Relaxed crystal structures

Sc4RuPd3 (P4/mmm), relaxed in r2SCAN:
{"group": "P4/mmm", "cell": {"a": 3.256, "c": 13.159}, "sites": [["Sc", "2g", 0, 0, 0.1164], ["Sc", "2g", 0, 0, 0.3732], ["Ru", "1c", 0.5, 0.5, 0], ["Pd", "1d", 0.5, 0.5, 0.5], ["Pd", "2h", 0.5, 0.5, 0.2484]]}

Pd4Cu3Al9 (P-3m1), relaxed in r2SCAN:
{"group": "P-3m1", "cell": {"a": 4.21, "c": 15.424}, "sites": [["Cu", "1a", 0, 0, 0], ["Cu", "2d", "1/3", "2/3", 0.4393], ["Pd", "2d", "1/3", "2/3", 0.1075], ["Pd", "2c", 0, 0, 0.3348], ["Al", "1b", 0, 0, 0.5], ["Al", "2c", 0, 0, 0.1712], ["Al", "2d", "1/3", "2/3", 0.2713], ["Al", "2d", "1/3", "2/3", 0.6139], ["Al", "2d", "1/3", "2/3", 0.9374]]}

RuPdAlSi (P4/mmm), relaxed in r2SCAN:
{"group": "P4/mmm", "cell": {"a": 4.135, "c": 14.046}, "sites": [["Si", "1a", 0, 0, 0], ["Si", "1c", 0.5, 0.5, 0], ["Ru", "4i", 0, 0.5, 0.1006], ["Al", "2g", 0, 0, 0.2062], ["Al", "2h", 0.5, 0.5, 0.2117], ["Pd", "4i", 0, 0.5, 0.3238], ["Si", "2g", 0, 0, 0.418]]}

RuRh5Pd4Al8Ge2 (I-4m2), relaxed in r2SCAN:
{"group": "I-4m2", "cell": {"a": 4.185, "c": 34.695}, "sites": [["Ru", "2a", 0, 0, 0], ["Rh", "2b", 0, 0, 0.5], ["Al", "4f", 0, 0.5, 0.0421], ["Al", "4f", 0, 0.5, 0.9576], ["Rh", "4e", 0, 0, 0.0867], ["Rh", "4e", 0, 0, 0.4133], ["Al", "4f", 0, 0.5, 0.1283], ["Al", "4f", 0, 0.5, 0.8695], ["Pd", "4e", 0, 0, 0.1736], ["Pd", "4e", 0, 0, 0.3259], ["Ge", "4f", 0, 0.5, 0.2155]]}

Ti6Rh3Pd4GeAs6 (R3), relaxed in r2SCAN:
{"group": "R3", "cell": {"a": 11.012, "c": 10.133}, "sites": [["Ti", "9b", 0.4314, 0.1458, 0], ["Ti", "9b", 0.5724, 0.8592, 0.003], ["Pd", "3a", 0, 0, 0.2546], ["Pd", "9b", 0.0475, 0.2413, 0.9173], ["Rh", "9b", 0.5702, 0.8562, 0.2513], ["Ge", "3a", 0, 0, 0.5041], ["As", "9b", 0.0499, 0.238, 0.1687], ["As", "9b", 0.9527, 0.762, 0.836]]}

Hf6Pd4Pt3Ge4As3 (R3), relaxed in r2SCAN:
{"group": "R3", "cell": {"a": 11.394, "c": 10.548}, "sites": [["Hf", "9b", 0.4267, 0.1443, 0.0063], ["Hf", "9b", 0.5722, 0.8569, 0], ["Pd", "3a", 0, 0, 0.2545], ["Pd", "9b", 0.0468, 0.2345, 0.9212], ["Pt", "9b", 0.5696, 0.8549, 0.252], ["Ge", "3a", 0, 0, 0.4996], ["As", "9b", 0.0456, 0.2361, 0.1676], ["Ge", "9b", 0.9524, 0.7654, 0.8391]]}

Hf6Pd4Pt4Al3Sn3 (P-4m2), relaxed in r2SCAN:
{"group": "P-4m2", "cell": {"a": 4.496, "c": 18.862}, "sites": [["Hf", "1a", 0, 0, 0], ["Al", "1b", 0.5, 0.5, 0], ["Pd", "2g", 0, 0.5, 0.0792], ["Pd", "2g", 0, 0.5, 0.9117], ["Hf", "2f", 0.5, 0.5, 0.1699], ["Al", "2e", 0, 0, 0.169], ["Pt", "2g", 0, 0.5, 0.247], ["Hf", "2e", 0, 0, 0.3308], ["Sn", "2f", 0.5, 0.5, 0.3333], ["Pt", "2g", 0, 0.5, 0.5839], ["Hf", "1c", 0.5, 0.5, 0.5], ["Sn", "1d", 0, 0, 0.5]]}

Hf6Pd8Al3Sn3 (P-4m2), relaxed in r2SCAN:
{"group": "P-4m2", "cell": {"a": 4.484, "c": 18.855}, "sites": [["Hf", "1a", 0, 0, 0], ["Al", "1b", 0.5, 0.5, 0], ["Pd", "2g", 0, 0.5, 0.0803], ["Pd", "2g", 0, 0.5, 0.912], ["Hf", "2f", 0.5, 0.5, 0.1709], ["Al", "2e", 0, 0, 0.1689], ["Pd", "2g", 0, 0.5, 0.2482], ["Hf", "2e", 0, 0, 0.3314], ["Sn", "2f", 0.5, 0.5, 0.3339], ["Pd", "2g", 0, 0.5, 0.5836], ["Hf", "1c", 0.5, 0.5, 0.5], ["Sn", "1d", 0, 0, 0.5]]}
